Relaxed surfaces of Pt3SnHfSc2Sb2 (P-4m2)

Miller indices refer to the conventional cell with roughly a = 4.5 Å, c = 19.0 Å. A slab's termination, or an adsorbate's site, needn't be the most stable one. Unless it was free, the lattice is the bulk crystal's, which may come from another functional.

A (001) slab (4 Hf, 12 Pt, 8 Sb, 8 Sc and 4 Sn atoms), relaxed in r2SCAN+rVV10 with the first 22 atoms held:
36
Lattice="6.3293 0 0 0 6.3293 0 0 0 33.9861" pbc="T T F"
Sc 1.582 1.582 12.248
Sb 4.747 1.582 12.25
Sb 1.582 4.747 12.25
Sc 4.747 4.747 12.248
Pt 0 0 13.832
Pt 3.165 3.165 13.832
Sb 1.582 1.582 15.41
Sc 4.747 1.582 15.414
Sc 1.582 4.747 15.414
Sb 4.747 4.747 15.41
Pt 3.165 0 17.031
Pt 0 3.165 17.031
Hf 1.582 1.582 18.577
Sn 4.747 1.582 18.575
Sn 1.582 4.747 18.575
Hf 4.747 4.747 18.577
Pt 0 0 20.159
Pt 3.165 3.165 20.159
Sn 1.582 1.582 21.743
Hf 4.747 1.582 21.741
Hf 1.582 4.747 21.741
Sn 4.747 4.747 21.743
Pt 0 0 7.971
Sb 1.697 1.697 8.986
Sb 4.633 4.633 8.986
Sc 4.713 1.617 9.149
Sc 1.617 4.713 9.149
Pt 3.165 0 10.707
Pt 0 3.165 10.707
Pt 3.165 0 23.256
Pt 0 3.165 23.256
Sc 1.549 1.549 24.838
Sc 4.78 4.78 24.838
Sb 4.864 1.466 24.999
Sb 1.466 4.864 24.999
Pt 3.165 3.165 26.011

A (001) slab (4 Hf, 12 Pt, 8 Sb, 8 Sc and 4 Sn atoms), relaxed in r2SCAN+rVV10:
36
Lattice="6.3293 0 0 0 6.3293 0 0 0 33.9861" pbc="T T F"
Pt 3.165 0 7.97
Sb 4.863 1.699 8.98
Sb 1.466 4.63 8.98
Sc 1.549 1.615 9.151
Sc 4.78 4.714 9.151
Pt 0 0 10.706
Pt 3.165 3.165 10.706
Sc 4.744 1.579 12.226
Sc 1.586 4.75 12.226
Sb 1.582 1.583 12.261
Sb 4.747 4.747 12.261
Pt 3.165 0 13.864
Pt 0 3.165 13.861
Hf 1.582 1.583 15.413
Sn 4.747 1.583 15.405
Sn 1.582 4.747 15.405
Hf 4.747 4.747 15.413
Pt 0 0 16.993
Pt 3.165 3.165 16.993
Sn 1.583 1.582 18.581
Hf 4.747 1.582 18.573
Hf 1.583 4.747 18.573
Sn 4.747 4.747 18.581
Pt 3.165 0 20.125
Pt 0 3.165 20.122
Sb 4.747 1.582 21.725
Sb 1.583 4.747 21.725
Sc 1.579 1.586 21.76
Sc 4.75 4.744 21.76
Pt 0 0 23.28
Pt 3.165 3.165 23.28
Sc 4.714 1.549 24.835
Sc 1.615 4.78 24.835
Sb 1.699 1.466 25.006
Sb 4.63 4.863 25.006
Pt 0 3.165 26.016

A (001) slab (2 Hf, 6 Pt, 4 Sb, 4 Sc and 2 Sn atoms), relaxed in r2SCAN+rVV10 with the first 9 atoms held:
18
Lattice="4.4755 0 0 0 4.4755 0 0 0 32.4081" pbc="T T F"
Sb 2.238 0 12.25
Sc 0 2.238 12.248
Pt 0 0 13.832
Sc 2.238 0 15.414
Sb 0 2.238 15.41
Pt 2.238 2.238 17.031
Sn 2.238 0 18.575
Hf 0 2.238 18.577
Pt 0 0 20.159
Pt 0 0 7.791
Sb 0 2.238 9.027
Sc 2.238 0 9.123
Pt 2.238 2.238 10.696
Sn 0 2.238 21.722
Hf 2.238 0 21.755
Pt 2.238 2.238 23.245
Sc 0 2.238 24.824
Sb 2.238 0 25.003

A (100) slab (6 Hf, 18 Pt, 12 Sb, 12 Sc and 6 Sn atoms), relaxed in r2SCAN+rVV10 with the first 18 atoms held:
54
Lattice="4.4755 0 0 0 18.9861 0 0 0 26.1887" pbc="T T F"
Pt 0 0 11.975
Sn 2.238 1.584 11.975
Sc 2.238 4.745 11.975
Pt 0 6.327 11.975
Sb 2.238 7.909 11.975
Sc 2.238 11.075 11.975
Pt 0 12.659 11.975
Sb 2.238 14.237 11.975
Hf 2.238 17.404 11.975
Hf 0 1.582 14.213
Pt 2.238 3.128 14.213
Sb 0 4.749 14.213
Sc 0 7.911 14.213
Pt 2.238 9.493 14.213
Sb 0 11.077 14.213
Sc 0 14.241 14.213
Pt 2.238 15.858 14.213
Sn 0 17.402 14.213
Sb 2.238 8.038 7.306
Sb 2.238 14.361 7.302
Sn 2.238 1.572 7.358
Sc 2.238 4.841 7.58
Sc 2.238 11.145 7.577
Hf 2.238 17.387 7.577
Pt 0 6.384 7.692
Pt 0 12.708 7.68
Pt 0 18.911 7.663
Hf 0 1.58 9.693
Pt 2.238 3.158 9.727
Sb 0 4.726 9.747
Sc 0 7.923 9.714
Sb 0 11.055 9.743
Sc 0 14.241 9.718
Pt 2.238 9.535 9.755
Pt 2.238 15.865 9.765
Sn 0 17.356 9.787
Pt 0 0.027 16.438
Sn 2.238 1.553 16.425
Pt 0 6.351 16.438
Sb 2.238 7.874 16.44
Pt 0 12.698 16.435
Sb 2.238 14.221 16.439
Sc 2.238 4.733 16.516
Sc 2.238 11.088 16.475
Hf 2.238 17.408 16.459
Pt 2.238 9.535 18.49
Pt 2.238 15.917 18.512
Hf 0 1.595 18.589
Pt 2.238 3.113 18.564
Sc 0 7.989 18.6
Sc 0 14.338 18.61
Sb 0 4.822 18.865
Sb 0 11.196 18.874
Sn 0 17.597 18.993

A (116) slab (10 Hf, 30 Pt, 20 Sb, 20 Sc and 10 Sn atoms), relaxed in r2SCAN+rVV10:
90
Lattice="6.3293 0 0 0 26.8516 0 0 0 24.0016" pbc="T T F"
Sn 4.64 24.6 7.232
Sb 4.682 6.691 7.33
Sb 4.658 11.189 7.326
Sn 4.573 20.186 7.251
Sb 4.707 2.193 7.357
Sb 4.618 15.682 7.352
Sc 1.581 2.207 7.612
Sc 1.557 6.702 7.601
Sc 1.532 11.192 7.601
Sc 1.503 15.689 7.595
Hf 1.532 20.155 7.624
Hf 1.592 24.585 7.624
Pt 0.018 4.451 7.721
Pt 6.323 8.943 7.707
Pt 6.295 13.436 7.716
Pt 6.28 17.973 7.669
Pt 0.021 22.382 7.667
Pt 0.055 26.771 7.708
Sc 4.798 4.473 9.742
Sc 4.781 8.955 9.729
Sc 4.752 13.438 9.737
Hf 4.739 17.901 9.731
Hf 4.782 22.357 9.726
Sc 4.816 26.844 9.737
Sb 1.68 -0.001 9.802
Pt 3.192 2.233 9.783
Sb 1.672 4.464 9.771
Pt 3.178 6.71 9.771
Sb 1.655 8.947 9.759
Pt 3.156 11.193 9.767
Sb 1.627 13.432 9.762
Pt 3.131 15.694 9.796
Sn 1.593 17.9 9.771
Pt 3.135 20.133 9.774
Sn 1.632 22.377 9.805
Pt 3.184 24.581 9.754
Sc 1.623 2.237 12.01
Sb 4.8 2.233 12.009
Pt 0.069 4.474 12.001
Sc 1.623 6.711 11.991
Sb 4.8 6.716 11.993
Pt 0.059 8.955 11.988
Sc 1.608 11.195 11.99
Sb 4.783 11.191 11.99
Pt 0.025 13.455 12.011
Hf 1.573 15.671 11.996
Sn 4.742 15.666 11.999
Pt 0.003 17.9 12.001
Hf 1.573 20.129 12.006
Sn 4.742 20.135 12.003
Pt 0.025 22.345 11.991
Sc 1.608 24.606 12.011
Sb 4.783 24.609 12.011
Pt 0.059 26.845 12.014
Sb 1.655 0.001 14.243
Pt 3.178 2.239 14.231
Sb 1.672 4.485 14.231
Pt 3.192 6.716 14.218
Sb 1.68 8.95 14.199
Pt 3.184 11.22 14.248
Sn 1.632 13.423 14.197
Pt 3.135 15.667 14.228
Sn 1.593 17.9 14.23
Pt 3.131 20.106 14.206
Sb 1.627 22.368 14.24
Pt 3.156 24.607 14.234
Sc 4.798 4.476 14.26
Sc 4.816 8.957 14.265
Hf 4.782 13.443 14.276
Hf 4.739 17.9 14.27
Sc 4.752 22.362 14.265
Sc 4.781 26.845 14.273
Pt 6.323 0.006 16.295
Pt 0.018 4.498 16.281
Pt 0.055 9.03 16.294
Pt 0.021 13.418 16.334
Pt 6.28 17.827 16.333
Pt 6.295 22.365 16.286
Sc 1.557 2.247 16.401
Sc 1.581 6.742 16.389
Hf 1.592 11.216 16.377
Hf 1.532 15.646 16.378
Sc 1.503 20.111 16.407
Sc 1.532 24.608 16.401
Sb 4.707 6.756 16.645
Sb 4.618 20.119 16.649
Sb 4.682 2.258 16.672
Sb 4.658 24.612 16.675
Sn 4.64 11.2 16.77
Sn 4.573 15.614 16.75

A (110) slab (8 Hf, 24 Pt, 16 Sb, 16 Sc and 8 Sn atoms), relaxed in r2SCAN+rVV10 with the first 30 atoms held:
72
Lattice="6.3293 0 0 0 18.9861 0 0 0 27.6585" pbc="T T F"
Hf 1.582 1.582 12.247
Sn 4.747 1.584 12.247
Sb 1.582 4.749 12.247
Sc 4.747 4.745 12.247
Sc 1.582 7.911 12.247
Sb 4.747 7.909 12.247
Sb 1.582 11.077 12.247
Sc 4.747 11.075 12.247
Sc 1.582 14.241 12.247
Sb 4.747 14.237 12.247
Sn 1.582 17.402 12.247
Hf 4.747 17.404 12.247
Pt 0 0 13.829
Pt 3.165 3.128 13.829
Pt 0 6.327 13.829
Pt 3.165 9.493 13.829
Pt 0 12.659 13.829
Pt 3.165 15.858 13.829
Sn 1.582 1.584 15.412
Hf 4.747 1.582 15.412
Sc 1.582 4.745 15.412
Sb 4.747 4.749 15.412
Sb 1.582 7.909 15.412
Sc 4.747 7.911 15.412
Sc 1.582 11.075 15.412
Sb 4.747 11.077 15.412
Sb 1.582 14.237 15.412
Sc 4.747 14.241 15.412
Hf 1.582 17.404 15.412
Sn 4.747 17.402 15.412
Pt 0 0 7.842
Pt 0.013 6.316 7.979
Pt 6.317 12.671 7.979
Sn 1.753 1.693 8.91
Sn 4.576 17.293 8.91
Sb 4.664 4.603 8.995
Sb 1.701 8.023 8.989
Sb 4.628 10.963 8.989
Sb 1.666 14.383 8.995
Sc 1.655 4.693 9.13
Sc 4.72 7.939 9.141
Sc 1.609 11.047 9.141
Sc 4.674 14.293 9.13
Hf 4.758 1.579 9.169
Hf 1.571 17.408 9.169
Pt 3.165 0 10.704
Pt 0.038 3.108 10.7
Pt 3.17 6.324 10.704
Pt 0 9.493 10.704
Pt 3.159 12.663 10.704
Pt 6.292 15.878 10.7
Pt 3.165 0 16.955
Pt 6.292 3.116 16.959
Pt 3.161 6.321 16.954
Pt 0 9.493 16.953
Pt 3.168 12.666 16.954
Pt 0.038 15.87 16.959
Hf 1.51 1.512 18.486
Sc 4.716 4.732 18.527
Sc 1.542 7.877 18.515
Sc 4.787 11.109 18.515
Sc 1.613 14.254 18.527
Hf 4.819 17.474 18.486
Sb 1.414 4.87 18.651
Sb 4.857 7.781 18.675
Sb 1.473 11.205 18.675
Sb 4.916 14.116 18.651
Sn 4.829 1.466 18.762
Sn 1.5 17.52 18.762
Pt 3.165 9.493 19.681
Pt 3.033 3.119 19.755
Pt 3.297 15.867 19.755

A (001) slab (8 Hf, 24 Pt, 16 Sb, 16 Sc and 8 Sn atoms), relaxed in r2SCAN+rVV10 with the first 38 atoms held:
72
Lattice="6.3293 0 0 0 6.3293 0 0 0 52.9721" pbc="T T F"
Pt 0 0 16.993
Pt 3.165 3.165 16.993
Sn 1.582 1.582 18.577
Hf 4.747 1.582 18.575
Hf 1.582 4.747 18.575
Sn 4.747 4.747 18.577
Pt 3.165 0 20.121
Pt 0 3.165 20.121
Sc 1.582 1.582 21.738
Sb 4.747 1.582 21.742
Sb 1.582 4.747 21.742
Sc 4.747 4.747 21.738
Pt 0 0 23.32
Pt 3.165 3.165 23.32
Sb 1.582 1.582 24.902
Sc 4.747 1.582 24.904
Sc 1.582 4.747 24.904
Sb 4.747 4.747 24.902
Pt 3.165 0 26.486
Pt 0 3.165 26.486
Sc 1.582 1.582 28.068
Sb 4.747 1.582 28.07
Sb 1.582 4.747 28.07
Sc 4.747 4.747 28.068
Pt 0 0 29.652
Pt 3.165 3.165 29.652
Sb 1.582 1.582 31.23
Sc 4.747 1.582 31.234
Sc 1.582 4.747 31.234
Sb 4.747 4.747 31.23
Pt 3.165 0 32.851
Pt 0 3.165 32.851
Hf 1.582 1.582 34.397
Sn 4.747 1.582 34.395
Sn 1.582 4.747 34.395
Hf 4.747 4.747 34.397
Pt 0 0 35.979
Pt 3.165 3.165 35.979
Pt 3.165 0 7.97
Sb 4.863 1.699 8.98
Sb 1.466 4.63 8.98
Sc 1.549 1.615 9.151
Sc 4.78 4.714 9.151
Pt 0 0 10.706
Pt 3.165 3.165 10.706
Sc 4.744 1.579 12.226
Sc 1.586 4.75 12.226
Sb 1.582 1.583 12.261
Sb 4.747 4.747 12.261
Pt 3.165 0 13.864
Pt 0 3.165 13.861
Hf 1.582 1.583 15.413
Sn 4.747 1.583 15.405
Sn 1.582 4.747 15.405
Hf 4.747 4.747 15.413
Sn 1.583 1.582 37.567
Hf 4.747 1.582 37.559
Hf 1.583 4.747 37.559
Sn 4.747 4.747 37.567
Pt 3.165 0 39.111
Pt 0 3.165 39.108
Sc 1.579 1.586 40.746
Sb 4.747 1.582 40.711
Sb 1.583 4.747 40.711
Sc 4.75 4.744 40.746
Pt 0 0 42.266
Pt 3.165 3.165 42.266
Sc 4.714 1.549 43.821
Sc 1.615 4.78 43.821
Sb 1.699 1.466 43.992
Sb 4.63 4.863 43.992
Pt 0 3.165 45.002
